Relaxed structures: Fm-3m LaS(100) on Fm-3m NiSi2(110)

6 cells of LaS(100) on 5 of NiSi2(110), with [01-3] along [1-11]; the film is strained by +2.4% and −3.4% in the plane and +0.4% along its normal. The learned potential PET-MAD placed the film on the substrate, for up to three pairs of terminations. DFT then relaxed up to 6 Å on each side of the interface, with the rest of the substrate held and the rest of the film rigid, and the same atoms of each slab alone.

The interface (24 La, 35 Ni, 24 S and 70 Si atoms), relaxed in r2SCAN+rVV10:
153
Lattice="-7.6007 5.3745 0 -3.8004 -10.7491 0 0 0 38.4" pbc="T T F"
Si -5.696 -9.32 7.436
Si -5.696 -6.797 7.434
Si -9.497 -3.945 7.436
Si -5.696 -3.946 7.436
Si -1.896 -3.945 7.436
Si -9.496 -1.422 7.434
Si -5.696 -1.422 7.434
Si -1.895 -1.422 7.434
Si -5.696 1.429 7.436
Si -5.696 3.952 7.434
Ni -11.398 -5.37 7.546
Ni -7.597 -5.37 7.546
Ni -3.797 -5.37 7.546
Ni -7.597 0.004 7.546
Ni -3.797 0.004 7.546
Si -3.798 -9.396 9.333
Si -7.599 -6.722 9.332
Si -3.799 -6.722 9.332
Si -7.598 -4.021 9.333
Si -3.798 -4.021 9.333
Si -7.599 -1.348 9.332
Si -3.799 -1.348 9.332
Si -7.598 1.353 9.333
Si -3.798 1.353 9.333
Si -7.599 4.027 9.332
Ni -5.699 -8.059 9.485
Ni -9.499 -2.685 9.485
Ni -5.699 -2.685 9.485
Ni -1.899 -2.685 9.485
Ni -5.699 2.69 9.485
Si -9.501 -6.703 11.284
Si -5.701 -6.703 11.284
Ni -7.601 -5.373 11.276
Ni -3.801 -5.373 11.276
Si -9.5 -4.045 11.283
Si -5.7 -4.045 11.283
Si -1.9 -4.045 11.283
Si -9.501 -1.328 11.284
Si -5.701 -1.328 11.284
Si -1.9 -1.328 11.284
Ni -7.601 0.001 11.276
Ni -3.801 0.001 11.276
Ni 0 0.001 11.276
Si -5.7 1.33 11.283
Si -1.899 1.33 11.283
Si -3.8 -9.405 13.162
Ni -5.701 -8.062 13.162
Si -7.601 -6.718 13.162
Si -3.8 -6.718 13.162
Si -7.601 -4.031 13.162
Si -3.8 -4.031 13.162
Ni -9.501 -2.687 13.162
Ni -5.701 -2.687 13.162
Ni -1.9 -2.687 13.162
Si -7.601 -1.344 13.162
Si -3.8 -1.344 13.162
Si -7.601 1.344 13.162
Si -3.8 1.344 13.162
Ni -5.701 2.687 13.162
Si -7.601 4.031 13.162
Si -5.696 -6.712 15.048
Ni -7.601 -5.369 15.039
Ni -3.796 -5.374 15.046
Ni -3.809 -0.006 15.034
Si -1.908 1.324 15.037
Ni -7.602 5.368 15.031
Si -9.501 -6.715 15.053
Si -9.507 -4.028 15.073
Si -5.704 -4.024 15.072
Si -1.909 -4.024 15.078
Si -9.489 -1.354 15.081
Si -5.698 -1.352 15.073
Si -1.902 -1.35 15.078
Ni -7.605 -0.001 15.054
Si -5.711 1.345 15.062
Ni -5.708 -8.085 16.852
Ni -9.493 -2.706 16.947
Ni -5.692 -2.69 16.927
Ni -1.911 -2.673 16.948
Ni -5.724 2.7 16.898
Si -3.796 -9.407 16.964
Si -7.626 -6.72 16.97
Si -3.796 -6.729 16.971
Si -7.579 -4.054 16.998
Si -3.786 -4.061 17.03
Si -7.615 -1.337 17.029
Si -3.824 -1.319 17.005
Si -7.613 1.33 17.002
Si -3.81 1.335 16.978
Si -7.614 4.047 16.993
Si -5.697 -6.786 18.749
Ni -3.813 -10.714 18.768
Ni -7.578 -5.415 18.785
Ni -3.79 -5.449 18.815
Ni -7.629 0.009 18.829
Ni -3.835 0.031 18.801
Si -5.732 1.356 18.821
Si -5.713 -9.324 18.927
Si -5.692 -4.059 18.903
Si -1.958 -3.946 18.917
Si -9.486 -4.036 18.965
Si -9.469 -1.42 18.973
Si -5.703 -1.401 18.968
Si -1.896 -1.302 18.953
Si -5.725 3.969 18.968
La -7.551 -3.121 21.295
La -3.664 -1.5 21.525
La -11.286 -5.069 21.579
La -1.814 -5.092 21.64
La -5.597 -6.762 21.656
La -5.561 2.155 21.685
S -2.826 -7.757 22.205
S -8.428 -5.842 22.205
S -4.687 -4.096 22.226
S -6.495 -0.542 22.209
S -2.726 1.228 22.205
S -8.393 2.989 22.191
S -3.699 -10.416 24.902
S -5.603 -6.818 24.898
S -1.804 -5.037 24.889
S -7.506 -3.228 24.918
S -3.691 -1.448 24.893
S -5.587 2.136 24.897
La -2.752 -7.726 25.027
La -8.445 -5.913 25.023
La -4.66 -4.126 25.033
La -0.847 -2.35 25.019
La -6.547 -0.555 25.019
La -2.741 1.234 25.032
La -3.698 -10.406 27.944
S -2.752 -7.716 27.936
La -5.598 -6.822 27.944
S -8.453 -5.924 27.936
La -1.798 -5.031 27.944
S -4.652 -4.133 27.936
La -7.498 -3.239 27.944
S -0.852 -2.341 27.936
La -3.698 -1.448 27.944
S -6.552 -0.55 27.936
S -2.752 1.242 27.936
La -5.598 2.135 27.944
La -2.751 -7.718 30.747
La -8.451 -5.926 30.747
La -4.651 -4.135 30.747
La -0.85 -2.344 30.747
La -6.551 -0.552 30.747
La -2.751 1.24 30.747
S -3.701 -10.404 31.002
S -5.601 -6.821 31.002
S -1.801 -5.03 31.002
S -7.501 -3.238 31.002
S -3.701 -1.446 31.002
S -5.601 2.136 31.002

The strained slab of Fm-3m LaS(100) alone (24 La and 24 S atoms), relaxed in r2SCAN+rVV10:
48
Lattice="-7.6007 5.3745 0 -3.8004 -10.7491 0 0 0 22.4" pbc="T T F"
S -2.764 -7.742 6.67
S -8.465 -5.95 6.67
S -4.665 -4.159 6.67
S -0.864 -2.367 6.67
S -6.565 -0.576 6.67
S -2.764 1.216 6.67
La -3.715 -10.429 6.917
La -5.615 -6.846 6.917
La -1.814 -5.054 6.917
La -7.515 -3.263 6.917
La -3.715 -1.471 6.917
La -5.615 2.112 6.917
La -2.765 -7.741 9.692
La -8.465 -5.95 9.692
La -4.665 -4.159 9.692
La -0.865 -2.367 9.693
La -6.565 -0.575 9.692
La -2.765 1.216 9.692
S -3.715 -10.429 9.751
S -5.615 -6.846 9.752
S -1.815 -5.054 9.751
S -7.516 -3.263 9.751
S -3.715 -1.471 9.751
S -5.615 2.112 9.752
La -3.712 -10.431 12.664
S -2.766 -7.741 12.656
La -5.612 -6.848 12.664
S -8.467 -5.949 12.656
La -1.812 -5.056 12.664
S -4.667 -4.158 12.656
La -7.513 -3.265 12.664
S -0.866 -2.366 12.656
La -3.712 -1.473 12.664
S -6.567 -0.575 12.656
S -2.766 1.217 12.656
La -5.612 2.11 12.664
La -2.765 -7.743 15.467
La -8.465 -5.952 15.467
La -4.665 -4.16 15.467
La -0.865 -2.369 15.467
La -6.565 -0.577 15.467
La -2.765 1.214 15.467
S -3.715 -10.429 15.722
S -5.615 -6.846 15.722
S -1.815 -5.055 15.722
S -7.516 -3.263 15.722
S -3.715 -1.472 15.722
S -5.615 2.111 15.722
